Relaxed structures from a DFT study of the etch step (*N)3SiF + HF(g) → (*N)2SiF2 + *NH (HF breaking the Si-N back bond) on amorphous Si3N4 with 4.3 F and 4.3 NH per nm²

They can include metastable forms, forms that only their symmetry keeps from distorting, and reference structures, such as a clean host or a free molecule. Many lattices were held, and may come from another functional. Learned potentials proposed many of the starting structures, and made any amorphous part.

A slab (6 F, 19 H, 41 N and 31 Si atoms), relaxed in r2SCAN+rVV10 with the first 39 atoms held:
97
Lattice="10.7284 0 0 0.5929 10.8538 0 0 0 22.5" pbc="T T F"
H 2.188 4.547 6
H 5.754 2.33 6.18
H 10.494 4.261 6.169
H 3.997 7.335 6.398
H 6.981 8.052 6.418
H 3.483 2.948 6.589
H 6.258 10.457 6.727
H 5.228 4.859 6.786
Si 1.007 4.577 6.898
H 1.956 8.568 7.009
H 10.335 1.802 7.179
N 3.734 6.919 7.282
Si 5.192 1.868 7.478
N 3.711 2.662 7.536
N 8.811 6.255 7.483
H 2.967 10.382 7.474
N 5.474 0.144 7.553
H 8.732 0.884 7.606
H 11.187 8.916 7.608
N 0.959 6.191 7.706
Si 7.428 7.49 7.714
N 8.138 0.096 7.828
Si 4.791 5.75 7.882
Si 2.231 7.385 7.867
N 10.335 8.554 8.019
N 1.193 3.546 8.275
Si 10.277 6.88 8.401
N 3.258 10.443 8.433
Si 10.619 2.415 8.501
N 6.178 6.616 8.522
Si 6.697 0.455 8.707
N 6.376 2.136 8.839
Si 2.889 3.427 8.774
Si 9.291 9.658 8.783
Si 8.696 4.95 8.914
N 7.897 8.588 8.904
N 9.094 3.269 8.985
N 3.942 4.813 9.137
N 2.371 7.853 9.543
Si 2.264 0.801 9.615
N 0.542 1.138 9.559
Si 3.48 9.262 9.638
Si 7.495 3.032 9.816
N 9.794 5.961 9.792
N 7.269 4.738 9.883
N 3.085 2.268 10.001
N 4.98 8.648 10.033
Si 6.641 8.916 10.038
Si 6.421 6.198 10.211
N 7.105 10.531 10.347
N 9.643 10.511 10.314
Si 3.923 5.098 10.827
N 3.411 10.567 10.815
Si 10.524 0.254 10.89
Si 1.953 7.07 11.11
N 7.059 7.577 11.067
N 5.007 6.294 11.235
N 2.294 5.34 11.277
N 7.788 2.446 11.417
Si 10.015 5.755 11.462
Si 8.426 10.328 11.521
Si 3.658 2.457 11.63
N 4.64 3.807 11.644
Si 4.69 7.944 11.639
N 0.961 9.682 11.621
N 11.095 7.058 11.745
N 10.495 4.11 11.827
N 3.027 7.994 12.144
N 4.751 1.269 12.21
Si 9.421 2.746 12.232
Si 4.394 10.702 12.244
N 10.479 1.359 12.25
Si 1.427 4.243 12.341
Si 10.632 8.569 12.445
N 8.951 8.857 12.377
Si 6.468 1.749 12.49
N 8.704 6.022 12.535
Si 7.914 7.509 12.51
N 2.205 2.705 12.562
H 4.987 4.092 12.555
N 5.275 9.268 12.619
N 7.382 0.386 12.893
Si 2.129 9.352 12.855
Si 1.261 1.404 13.203
H 8.634 5.408 13.337
N 2.939 10.838 13.326
H 5.445 9.146 13.615
F 6.306 2.791 13.681
F 8.977 3.044 13.732
F 1.403 4.934 13.78
F 7.022 7.553 13.833
H 7.952 10.749 13.776
N 0.861 8.793 13.88
H 0.956 8.119 14.628
F 0.806 1.76 14.672
H 3.818 10.612 14.807
F 4.553 10.32 15.346

A slab (6 F, 19 H, 41 N and 31 Si atoms), relaxed in r2SCAN+rVV10 with the first 39 atoms held:
97
Lattice="10.7284 0 0 0.5929 10.8538 0 0 0 22.5" pbc="T T F"
H 2.188 4.547 6
H 5.754 2.33 6.18
H 10.494 4.261 6.169
H 3.997 7.335 6.398
H 6.981 8.052 6.418
H 3.483 2.948 6.589
H 6.258 10.457 6.727
H 5.228 4.859 6.786
Si 1.007 4.577 6.898
H 1.956 8.568 7.009
H 10.335 1.802 7.179
N 3.734 6.919 7.282
Si 5.192 1.868 7.478
N 3.711 2.662 7.536
N 8.811 6.255 7.483
H 2.967 10.382 7.474
N 5.474 0.144 7.553
H 8.732 0.884 7.606
H 11.187 8.916 7.608
N 0.959 6.191 7.706
Si 7.428 7.49 7.714
N 8.138 0.096 7.828
Si 4.791 5.75 7.882
Si 2.231 7.385 7.867
N 10.335 8.554 8.019
N 1.193 3.546 8.275
Si 10.277 6.88 8.401
N 3.258 10.443 8.433
Si 10.619 2.415 8.501
N 6.178 6.616 8.522
Si 6.697 0.455 8.707
N 6.376 2.136 8.839
Si 2.889 3.427 8.774
Si 9.291 9.658 8.783
Si 8.696 4.95 8.914
N 7.897 8.588 8.904
N 9.094 3.269 8.985
N 3.942 4.813 9.137
N 2.371 7.853 9.543
Si 2.268 0.799 9.618
N 0.544 1.14 9.561
Si 3.482 9.263 9.638
Si 7.494 3.034 9.817
N 9.796 5.959 9.794
N 7.269 4.741 9.883
N 3.089 2.268 10.001
N 4.979 8.645 10.034
Si 6.639 8.916 10.038
Si 6.418 6.2 10.211
N 7.103 10.532 10.346
N 9.643 10.516 10.311
Si 3.927 5.093 10.829
N 3.423 10.566 10.811
Si 10.524 0.255 10.89
Si 1.952 7.075 11.107
N 7.056 7.579 11.07
N 5.003 6.297 11.226
N 2.293 5.34 11.273
N 7.785 2.452 11.421
Si 10.011 5.759 11.464
Si 8.425 10.33 11.515
Si 3.664 2.458 11.629
Si 4.682 7.941 11.641
N 0.958 9.678 11.613
N 4.646 3.806 11.652
N 10.491 4.115 11.843
N 11.095 7.055 11.751
N 3.019 7.998 12.146
N 4.747 1.267 12.22
Si 9.416 2.739 12.237
N 10.479 1.359 12.252
Si 1.427 4.231 12.31
Si 4.373 10.706 12.267
Si 10.631 8.572 12.439
N 8.951 8.86 12.371
Si 6.462 1.753 12.492
N 8.703 6.027 12.54
Si 7.914 7.514 12.51
N 2.205 2.707 12.558
H 4.914 4.12 12.585
N 5.265 9.269 12.623
N 7.378 0.386 12.887
Si 2.125 9.365 12.858
Si 1.269 1.397 13.207
H 8.603 5.395 13.324
N 2.925 10.844 13.313
H 5.496 9.114 13.598
F 6.311 2.775 13.7
F 8.975 3.042 13.738
F 1.452 4.936 13.778
F 7.035 7.575 13.843
H 7.997 10.767 13.778
N 0.85 8.803 13.878
H 3.086 5.344 14.217
F 4.014 5.463 14.181
H 0.938 8.143 14.638
F 0.798 1.792 14.665

A slab (6 F, 19 H, 41 N and 31 Si atoms), relaxed in r2SCAN+rVV10 with the first 39 atoms held:
97
Lattice="10.7284 0 0 0.5929 10.8538 0 0 0 22.5" pbc="T T F"
H 2.188 4.547 6
H 5.754 2.33 6.18
H 10.494 4.261 6.169
H 3.997 7.335 6.398
H 6.981 8.052 6.418
H 3.483 2.948 6.589
H 6.258 10.457 6.727
H 5.228 4.859 6.786
Si 1.007 4.577 6.898
H 1.956 8.568 7.009
H 10.335 1.802 7.179
N 3.734 6.919 7.282
Si 5.192 1.868 7.478
N 3.711 2.662 7.536
N 8.811 6.255 7.483
H 2.967 10.382 7.474
N 5.474 0.144 7.553
H 8.732 0.884 7.606
H 11.187 8.916 7.608
N 0.959 6.191 7.706
Si 7.428 7.49 7.714
N 8.138 0.096 7.828
Si 4.791 5.75 7.882
Si 2.231 7.385 7.867
N 10.335 8.554 8.019
N 1.193 3.546 8.275
Si 10.277 6.88 8.401
N 3.258 10.443 8.433
Si 10.619 2.415 8.501
N 6.178 6.616 8.522
Si 6.697 0.455 8.707
N 6.376 2.136 8.839
Si 2.889 3.427 8.774
Si 9.291 9.658 8.783
Si 8.696 4.95 8.914
N 7.897 8.588 8.904
N 9.094 3.269 8.985
N 3.942 4.813 9.137
N 2.371 7.853 9.543
Si 2.268 0.797 9.619
N 0.543 1.135 9.557
Si 3.485 9.261 9.636
Si 7.494 3.037 9.814
N 9.793 5.962 9.792
N 7.267 4.742 9.878
N 3.079 2.272 10.008
N 4.981 8.634 10.019
Si 6.638 8.919 10.037
Si 6.42 6.201 10.211
N 9.64 10.504 10.311
N 7.102 10.534 10.352
Si 3.926 5.095 10.828
N 3.432 10.564 10.808
Si 10.522 0.244 10.88
Si 1.96 7.07 11.11
N 7.051 7.583 11.075
N 5.01 6.29 11.238
N 2.299 5.337 11.282
N 7.789 2.471 11.42
Si 10.019 5.754 11.459
Si 8.424 10.31 11.524
Si 3.658 2.457 11.636
N 4.642 3.804 11.647
Si 4.696 7.942 11.635
N 0.967 9.674 11.609
N 11.104 7.049 11.75
N 10.499 4.11 11.824
N 3.033 7.996 12.141
N 4.751 1.271 12.216
N 10.472 1.352 12.24
Si 9.423 2.749 12.212
Si 1.429 4.246 12.344
Si 4.383 10.708 12.264
Si 10.646 8.564 12.44
N 8.969 8.844 12.364
Si 6.47 1.737 12.483
N 8.705 6.015 12.53
Si 7.926 7.508 12.507
N 2.203 2.708 12.579
H 4.994 4.092 12.555
N 5.266 9.274 12.609
N 7.326 0.336 12.884
Si 2.136 9.36 12.853
Si 1.267 1.385 13.179
H 8.634 5.401 13.332
N 2.928 10.847 13.305
H 5.667 9.169 13.532
F 6.333 2.764 13.692
F 8.998 3.017 13.73
H 7.769 0.182 13.786
F 1.395 4.933 13.786
F 7.033 7.563 13.832
N 0.867 8.798 13.874
H 0.954 8.142 14.637
F 0.727 1.714 14.654
H 9.822 0.962 15.116
F 9.054 0.462 15.293
